Relaxed structures: amorphous Al57La36Hf7 oxide

A learned potential made each cell by melting and quenching, and DFT then relaxed it at 0 K.

A cell of the glass, with its volume free (Al22Hf3La14O60), relaxed in r2SCAN+rVV10:
99
Lattice="11.011 0 0 0 11.011 0 0 0 11.011" pbc="T T T"
Al 6.476 7.441 0.006
Al 4.418 9.998 0.128
O 3.045 8.863 0.238
O 2.011 6.139 0.349
Hf 0.986 8.031 0.602
O 5.926 9.213 0.573
O 7.54 1.161 0.822
O 5.068 6.694 0.806
O 4.1 0.388 1.136
La 8.27 9.792 1.096
O 7.805 7.391 1.229
O 2.174 3.544 1.445
O 10.417 8.805 1.487
O 5.439 3.508 1.758
O 8.531 3.65 1.824
O 10.439 5.648 1.806
La 1.008 1.609 1.857
Al 8.214 1.953 2.201
La 6.628 5.535 2.317
O 9.754 0.986 2.537
O 1.787 7.728 2.453
La 4.091 8.042 2.656
Al 3.837 0.368 2.856
Al 9.612 4.514 2.9
La 1.632 5.463 2.981
O 2.167 10.784 3.044
Al 4.338 3.631 3.102
O 3.954 5.359 3.251
O 3.591 2.038 3.364
La 9.653 7.563 3.429
O 10.911 3.482 3.46
O 8.403 9.827 3.488
O 7.194 1.68 3.591
O 4.849 10.25 3.67
O 8.508 5.496 3.82
O 5.903 7.215 3.913
Al 9.589 0.015 4.007
O 0.237 6.356 4.609
Al 1.467 10.71 4.633
O 5.256 3.688 4.662
O 10.935 9.854 4.651
Al 6.644 2.633 4.89
O 1.025 1.366 4.966
Al 0.467 3.022 5.038
La 6.723 10.235 5.063
O 1.957 3.916 5.36
O 3.017 7.369 5.417
O 9.161 0.816 5.458
La 5.039 6.076 5.629
La 3.389 2.019 5.834
O 8.939 8.374 5.787
O 7.647 3.551 5.988
O 2.51 10.365 6.003
O 5.954 1.522 6.15
O 10.315 3.185 6.346
Al 3.304 8.809 6.345
O 5.074 8.992 6.314
Al 10.435 9.192 6.253
La 1.172 5.976 6.571
Al 9.039 4.327 6.754
Al 10.044 1.324 6.95
O 9.696 5.917 7.046
Al 8.569 7.281 7.107
O 7.009 6.488 7.236
O 0.461 8.191 7.294
O 10.204 10.497 7.398
O 7.083 10.181 7.583
Hf 6.935 2.469 7.707
O 3.341 5.527 7.691
O 8.608 1.394 8.048
O 3.592 2.387 8.01
O 0.449 1.599 8.073
O 5.663 4.191 8.136
O 3.327 8.738 8.132
Hf 5.381 9.423 8.278
Al 8.673 10.273 8.318
Al 3.905 4.041 8.409
O 8.25 4.12 8.362
O 9.002 8.403 8.473
Al 6.946 5.341 8.582
La 1.925 10.816 8.837
Al 10.714 8.203 8.941
O 5.767 7.872 9.374
O 4.491 10.755 9.529
O 6.691 2.017 9.609
Al 0.272 2.355 9.646
La 3.642 6.864 9.848
O 0.739 4.04 9.879
O 0.657 9.311 9.919
O 8.697 10.706 9.991
O 3.627 4.256 10.129
O 10.846 6.911 10.094
Al 8.293 1.414 10.199
O 7.206 5.867 10.213
O 9.704 2.457 10.431
O 1.373 1.324 10.6
La 9.538 5.04 10.684
La 4.918 2.272 11.004
Al 2.063 4.424 10.954

A cell of the glass, with its volume free (Al22Hf3La14O60), relaxed in r2SCAN+rVV10:
99
Lattice="11.1384 0 0 0 11.1384 0 0 0 11.1384" pbc="T T T"
O 10.693 3.038 0.06
O 9.282 0.526 0.258
Hf 8.838 9.698 0.349
O 7.494 5.302 0.395
O 1.12 0.125 0.793
O 5.675 3.186 0.804
Al 0.926 3.897 0.797
O 8.111 7.805 0.842
O 3.609 10.174 0.84
La 7.218 1.404 1.224
O 7.038 10.081 1.282
O 4.696 5.551 1.712
La 9.451 5.881 1.726
La 1.293 8.973 1.755
La 10.741 1.229 1.978
O 1.503 2.738 2.095
Hf 6.486 4.712 2.085
O 0.421 4.997 2.12
O 10.017 9.939 2.134
Al 7.117 8.322 2.336
La 3.908 2.633 2.424
O 8.204 3.412 2.417
O 5.387 8.39 2.536
O 2.851 7.44 2.651
Al 4.516 6.911 2.798
O 5.762 1.051 2.906
O 7.144 6.477 2.877
La 4.331 10.346 3.345
O 10.466 7.674 3.542
Al 9.661 9.294 3.737
O 5.686 3.895 3.835
O 3.013 4.307 3.843
O 7.962 8.868 3.822
O 10.542 2.757 3.941
Hf 1.059 4 3.875
Al 8.892 3.466 4.049
O 2.026 9.721 4.053
O 3.53 1.372 4.422
O 9.057 5.188 4.365
O 4.801 6.393 4.444
Al 10.2 6.448 4.827
O 10.499 10.569 4.757
Al 4.382 4.705 4.936
O 0.576 5.615 4.96
La 2.345 7.227 4.972
O 8.408 2.262 5.207
La 6.227 1.499 5.432
Al 0.948 10.037 5.4
O 5.314 10.413 5.392
La 7.031 7.002 5.472
O 1.404 2.88 5.697
Al 3.043 2.204 5.859
O 4.521 3.305 6.122
O 9.37 7.252 6.148
O 0.694 8.463 6.14
La 10.519 1.646 6.206
O 3.169 5.419 6.242
O 4.178 8.004 6.567
Al 5.156 9.444 6.827
O 1.402 11.047 6.764
O 5.704 5.572 7.086
Al 10.438 8.225 7.155
O 6.773 8.743 7.156
Al 4.152 6.43 7.32
O 7.369 0.245 7.426
O 3.181 1.735 7.541
O 6.754 2.809 7.552
Al 5.45 3.896 7.606
O 9.705 9.732 7.7
Al 2.813 0.086 7.919
Al 7.941 9.809 7.945
O 4.335 10.296 8.132
La 2.118 3.957 8.357
O 10.943 7.257 8.527
Al 7.383 1.565 8.581
O 0.442 2.157 8.557
O 10.298 4.491 8.581
O 3.193 6.152 8.722
O 9.071 1.826 8.964
O 4.593 3.717 9.143
Al 9.741 6.01 9.147
O 8.169 6.676 9.152
La 10.928 0.023 9.426
Al 10.276 3.008 9.455
O 2.117 10.962 9.504
O 7.78 9.786 9.722
O 6.29 1.373 10.012
Al 0.264 7.613 10.196
Al 4.984 2.556 10.393
La 5.414 9.776 10.381
O 5.655 7.522 10.502
Al 7.262 6.795 10.611
O 2.064 4.384 10.725
O 10.625 9.11 10.673
O 10.451 6.255 10.799
La 3.52 6.268 10.908
O 1.779 7.761 10.984
Al 2.662 0.252 11.12
O 3.648 1.681 11.114

A cell of the glass, with its volume free (Al23Hf2La15O61), relaxed in r2SCAN+rVV10:
101
Lattice="11.1944 0 0 0 11.1944 0 0 0 11.1944" pbc="T T T"
Al 0.236 3.28 0.044
O 1.422 1.981 0.075
O 6.108 4.625 0.389
O 5.353 10.599 0.361
O 6.712 2.011 0.487
Al 5.282 3 0.499
La 1.006 10.611 0.748
O 10.591 8.654 0.851
Al 6.719 0.354 0.964
O 3.004 8.68 1.134
O 9.554 1.261 1.153
Al 2.284 7.049 1.264
La 8.229 8.89 1.357
Al 4.096 10.045 1.446
O 6.206 7.146 1.543
O 3.585 5.924 1.643
O 0.05 3.388 1.804
Al 6.912 5.484 1.827
O 4.195 3.058 1.87
O 0.73 6.729 2.02
O 3.025 0.095 2.096
O 8.623 5.527 2.052
O 7.286 10.939 2.43
Al 10.324 1.997 2.488
Al 4.261 4.656 2.633
Al 10.974 8.174 2.607
O 0.338 0.769 2.934
O 4.909 9.433 2.875
O 0.99 9.393 2.979
La 2.396 1.974 3.101
Al 5.643 7.87 3.103
O 9.672 9.499 3.104
O 5.939 4.88 3.173
La 10.47 5.07 3.343
O 7.269 8.164 3.701
O 9.781 2.833 3.947
Al 10.923 10.493 3.917
O 3.339 4.412 4.114
O 10.198 7.249 4.054
O 4.489 7.263 4.27
La 2.941 9.286 4.32
La 7.575 10.614 4.602
Al 8.551 7.528 4.684
O 9.74 0.304 4.851
O 1.938 6.897 4.94
Al 3.42 5.985 4.954
O 2.869 0.499 5.083
Al 10.218 1.882 5.362
O 0.702 10.069 5.387
O 7.94 6.1 5.556
O 0.759 1.975 5.745
La 6.149 4.247 5.655
O 6.947 1.769 5.816
O 8.812 8.792 5.83
O 5.556 9.955 5.87
Al 1.387 0.345 6.089
O 10.527 5.037 6.139
La 4.776 0.929 6.333
O 4.478 5.726 6.339
La 0.447 7.514 6.419
Al 8.927 5.324 6.791
La 5.186 7.885 6.911
O 2.947 8.799 6.941
O 9.704 2.166 7.013
Al 8.017 1.737 7.273
O 7.878 3.988 7.298
O 5.025 3.077 7.424
Al 8.675 9.483 7.385
O 8.027 11.09 7.43
La 0.296 3.567 7.807
O 1.369 11.084 7.786
O 1.125 6.061 8.131
O 10.2 9.094 8.134
O 7.354 8.621 8.203
O 4.271 0.056 8.297
O 9.137 6.173 8.347
O 2.381 2.603 8.601
Al 3.96 3.439 8.719
Al 0.117 10.292 8.726
Hf 2.936 9.764 8.755
O 7.647 1.846 9.044
O 6.439 6.157 9.097
Al 7.844 7.181 9.056
O 4.585 8.669 9.238
La 6.226 10.562 9.248
O 3.694 5.062 9.307
Al 2.054 5.573 9.534
La 7.649 4.135 9.639
O 1.131 9.137 9.608
O 10.624 0.166 9.88
Al 2.703 1.632 10.119
O 9.897 3.089 10.241
O 0.789 4.591 10.239
La 10.851 7.283 10.221
O 4.299 2.542 10.28
O 2.734 11.098 10.371
Hf 9.089 1.186 10.466
O 8.512 7.529 10.602
La 4.785 6.738 10.726
O 2.188 6.84 10.7
O 7.865 10.791 10.94

A cell of the glass, with its volume free (Al22Hf3La14O60), relaxed in r2SCAN+rVV10:
99
Lattice="11.0135 0 0 0 11.0135 0 0 0 11.0135" pbc="T T T"
O 1.593 6.15 0.015
Al 1.353 10.05 0.095
O 9.704 4.736 0.21
Al 3.681 7.366 0.413
Al 6.431 8.924 0.439
O 10.673 9.57 0.378
O 5.14 2.344 0.681
O 4.144 5.63 0.703
O 1.507 3.139 0.997
Al 5.606 0.723 1.139
O 4.877 8.529 1.197
Al 8.091 2.146 1.536
Hf 2.405 4.788 1.454
Al 8.876 4.828 1.713
O 7.549 9.123 1.741
O 7.541 3.723 1.836
La 0.59 7.638 1.754
O 1.906 10.041 1.836
O 4.313 0.112 2.107
O 8.023 6.316 2.136
O 7.038 0.925 2.155
O 2.887 7.581 2.225
Al 3.579 9.481 2.201
La 5.73 5.052 2.337
La 9.328 10.446 2.271
La 2.134 1.366 2.439
O 9.601 1.993 2.436
O 1.265 5.561 2.808
O 3.5 3.816 2.94
O 9.637 4.758 3.389
O 10.078 7.878 3.53
Al 8.981 6.486 3.618
Al 9.975 3.009 3.866
O 4.942 6.657 3.911
La 6.447 8.868 3.876
O 3.907 9.164 3.941
Al 3.374 7.489 3.967
O 10.977 10.491 3.968
O 0.667 2.59 4.054
La 5.243 2.071 4.274
O 6.175 4.314 4.537
O 8.467 9.787 4.547
O 3.033 1.132 4.644
La 2.016 4.504 4.836
O 6.08 10.953 4.895
O 7.929 6.801 4.98
Al 10.122 9.281 5.011
O 2.122 7.028 5.118
O 9.037 2.606 5.364
La 0.851 0.735 5.739
Hf 5.788 5.917 5.705
O 5.72 8.023 6.061
La 4.1 10.346 6.146
O 3.974 5.335 6.151
O 10.482 7.809 6.193
O 1.669 9.587 6.189
La 7.88 0.373 6.345
O 0.08 3.973 6.414
Al 1.306 7.902 6.417
O 5.234 1.969 6.49
Al 8.865 7.014 6.486
O 10.003 10.411 6.534
Al 9.366 3.756 6.72
O 2.587 3.249 6.947
O 8.795 5.376 7.078
Al 3.949 2.298 7.588
Al 1.042 3.38 7.716
O 8.078 7.973 7.71
O 5.954 6.062 7.824
O 3.829 8.738 7.76
O 6.077 10.171 7.862
O 3.235 0.762 8.036
Hf 5.8 8.141 8.124
O 1.608 7.204 8.185
O 0.685 1.771 8.349
O 9.049 2.99 8.278
La 3.678 5.439 8.392
La 9.914 9.319 8.759
O 8.391 10.99 8.843
Al 1.833 0.601 9.023
O 0.956 4.517 9.024
Al 2.677 8.493 9.045
O 4.167 3.284 9.057
O 1.39 9.896 9.076
O 6.371 1.691 9.181
Al 6.701 10.993 9.256
La 8.101 5.972 9.418
Al 7.887 2.565 9.464
Al 0.676 6.194 9.502
O 10.191 7.038 9.528
O 4.139 7.348 9.662
O 6.892 3.993 9.99
O 6.833 8.008 10.024
Al 5.473 2.94 10.121
La 10.854 2.775 10.554
O 1.585 0.775 10.77
O 2.435 8.621 10.84
O 8.643 1.905 10.908
O 6.076 10.589 10.85

A cell of the glass, with its volume free (Al22Hf3La14O60), relaxed in r2SCAN+rVV10:
99
Lattice="11.0967 0 0 0 11.0967 0 0 0 11.0967" pbc="T T T"
O 4.503 9.727 0.036
Al 3.983 0.373 0.287
Al 4.412 5.644 0.306
Al 11.025 1.831 0.527
Al 7.596 0.344 0.625
O 3.202 4.457 0.63
Al 10.346 7.077 0.597
O 7.902 9.73 0.75
O 5.904 0.787 0.816
Al 7.334 8.092 0.946
Al 3.563 8.456 0.9
O 8.602 6.853 0.978
O 1.912 8.945 1.142
O 0.748 0.511 1.496
La 1.089 4.569 1.698
O 5.342 5.741 1.796
O 8.506 0.99 1.947
O 7.658 3.751 1.931
O 3.572 0.751 2.004
O 10.616 2.842 2.087
O 11.094 6.691 2.171
Al 5.248 1.357 2.375
O 3.984 7.877 2.511
Al 6.143 4.372 2.607
O 6.812 8.076 2.64
Al 1.937 0.688 2.821
O 5.173 2.995 3.013
Hf 8.96 2.624 3.097
Al 5.443 7.035 3.152
La 7.93 10.183 3.365
La 1.799 7.612 3.555
O 6.089 0.587 3.669
O 2.131 5.139 3.694
La 9.051 6.521 3.717
O 6.65 5.567 3.79
O 1.777 10.349 3.849
O 1.8 2.146 3.861
O 9.63 8.801 4.083
O 9.065 4.126 4.414
Al 2.071 3.705 4.709
O 8.998 1.277 4.812
O 5.142 7.143 4.98
O 10.98 6.744 5.151
La 5.084 1.87 5.407
Al 2.569 10.115 5.381
Al 6.186 5.783 5.476
O 4.177 10.685 5.572
O 7.448 9.994 5.656
O 0.654 3.908 5.795
O 2.247 8.425 5.808
O 3.242 3.336 5.957
O 7.699 6.456 6.119
La 10.744 9.018 6.065
Al 8.216 0.353 6.199
La 0.12 1.592 6.152
O 6.007 4.186 6.152
Al 0.222 5.525 6.323
La 5.531 9.079 6.452
O 1.487 10.842 6.578
La 8.191 3.658 6.693
O 7.018 1.476 6.811
O 9.586 10.948 7.179
O 9.874 5.274 7.358
Al 8.727 6.602 7.535
Al 3.021 2.892 7.627
O 1.29 5.986 7.637
O 4.077 1.468 7.728
O 9.501 8.115 7.731
O 10.001 2.475 7.944
O 1.564 1.95 8.03
Hf 2.45 0.044 8.41
O 5.115 7.526 8.396
O 3.919 9.743 8.44
La 2.567 7.583 8.462
O 6.545 10.029 8.771
O 7.78 6.154 8.915
O 2.921 3.984 8.986
La 0.39 4.119 9.044
O 1.214 9.526 9.013
La 6.038 1.485 9.055
O 7.753 3.082 9.103
La 8.939 9.696 9.318
Al 9.239 1.909 9.448
Al 6.165 6.55 9.396
Al 5.281 9.088 9.585
O 8.059 0.744 10.092
O 10.576 0.541 10.314
O 5.671 5.147 10.282
O 2.461 0.14 10.439
O 4.208 1.944 10.532
Al 3.005 3.176 10.562
O 6.36 7.882 10.59
O 9.868 2.959 10.702
La 8.218 4.639 10.843
O 10.76 5.618 10.782
O 3.591 7.114 10.832
O 1.333 2.822 11.029
O 10.471 8.656 10.954
Hf 0.815 10.122 11.039

A cell of the glass, with its volume free (Al24Hf3La14O63), relaxed in r2SCAN+rVV10:
104
Lattice="11.0791 0 0 0 11.0791 0 0 0 11.0791" pbc="T T T"
Al 0.849 0.028 0.175
O 3.777 6.428 0.228
Al 2.09 6.798 0.208
O 8.18 0.688 0.33
O 1.572 4.973 0.439
O 2.513 0.106 0.753
O 6.829 8.629 0.812
O 4.942 1.683 1.109
Al 10.605 6.902 1.378
Al 6.067 2.991 1.524
O 4.237 9.292 1.487
O 9.163 3.183 1.579
O 0.259 10.274 1.586
Hf 2.983 1.869 1.731
O 1.251 7.291 1.715
Al 8.579 1.546 1.776
O 9.732 8.339 1.791
La 5.207 6.874 1.855
O 1.093 2.429 2.025
Al 8.022 8.283 1.998
O 5.654 4.42 2.391
O 10.393 5.498 2.385
O 7.571 6.703 2.498
La 5.778 10.698 2.521
O 7.047 1.896 2.579
La 2.185 9.515 2.712
Al 9.936 10.025 2.678
O 9.747 0.814 2.864
Al 9.543 4.137 3.017
O 8.093 9.795 2.954
O 3.532 0.423 3.102
La 1.618 4.958 3.086
Al 0.119 1.77 3.317
O 3.436 3.267 3.287
O 3.702 6.017 3.715
O 5.61 8.503 3.841
O 8.134 4.316 3.967
Al 4.788 4.522 3.956
O 10.665 3.265 4.084
Al 7.584 5.952 4.063
O 10.606 9.61 4.259
O 1.011 0.81 4.471
O 5.968 5.845 4.716
O 5.975 0.358 5.024
La 3.594 1.512 5.093
La 7.429 2.301 5.114
O 0.761 5.681 5.142
O 2.92 8.669 5.093
O 8.527 6.932 5.171
Hf 4.617 7.392 5.258
La 7.521 9.428 5.294
O 5.15 3.386 5.384
Al 10.904 11.056 5.55
La 10.882 7.69 5.702
O 9.095 0.331 5.816
Al 2.439 9.599 6.519
O 0.729 9.898 6.53
La 0.07 4.013 6.593
O 2.594 3.076 6.67
O 8.728 3.862 6.74
O 4.148 5.937 6.726
O 5.799 8.304 6.67
O 9.052 8.676 6.902
O 3.352 11.064 6.919
O 10.967 1.443 7.011
Hf 4.329 3.983 7.31
La 7.905 6.367 7.393
Al 9.24 1.072 7.482
O 7.406 1.621 7.495
O 10.302 6.104 7.752
O 2.558 8.62 7.933
La 5.459 10.986 8.02
O 6.315 4.307 8.094
Al 7.933 3.276 8.21
La 1.843 1.462 8.444
O 4.604 2.168 8.463
Al 9.294 9.144 8.541
O 9.162 10.852 8.77
La 3.995 7.024 8.875
O 9.243 2.272 8.999
O 0.988 3.648 9.096
O 3.635 4.683 9.077
O 10.809 8.49 9.1
O 7.993 8.23 9.208
Al 10.891 6.735 9.269
Al 1.455 8.908 9.273
O 8.269 4.545 9.539
O 1.542 6.747 9.544
O 1.189 10.623 9.577
O 5.16 9.014 9.746
Al 6.548 4.747 9.848
O 4.443 0.276 10.063
Al 9.303 0.901 10.126
Al 2.344 4.19 10.143
O 6.199 6.432 10.059
Al 6.63 8.155 10.242
Al 4.662 2.068 10.313
O 2.492 8.683 10.704
O 10.846 1.327 10.826
O 3.017 2.658 10.785
O 5.994 3.371 10.807
La 10.337 3.877 10.754
O 10.241 6.331 10.83
Al 3.844 9.87 10.916
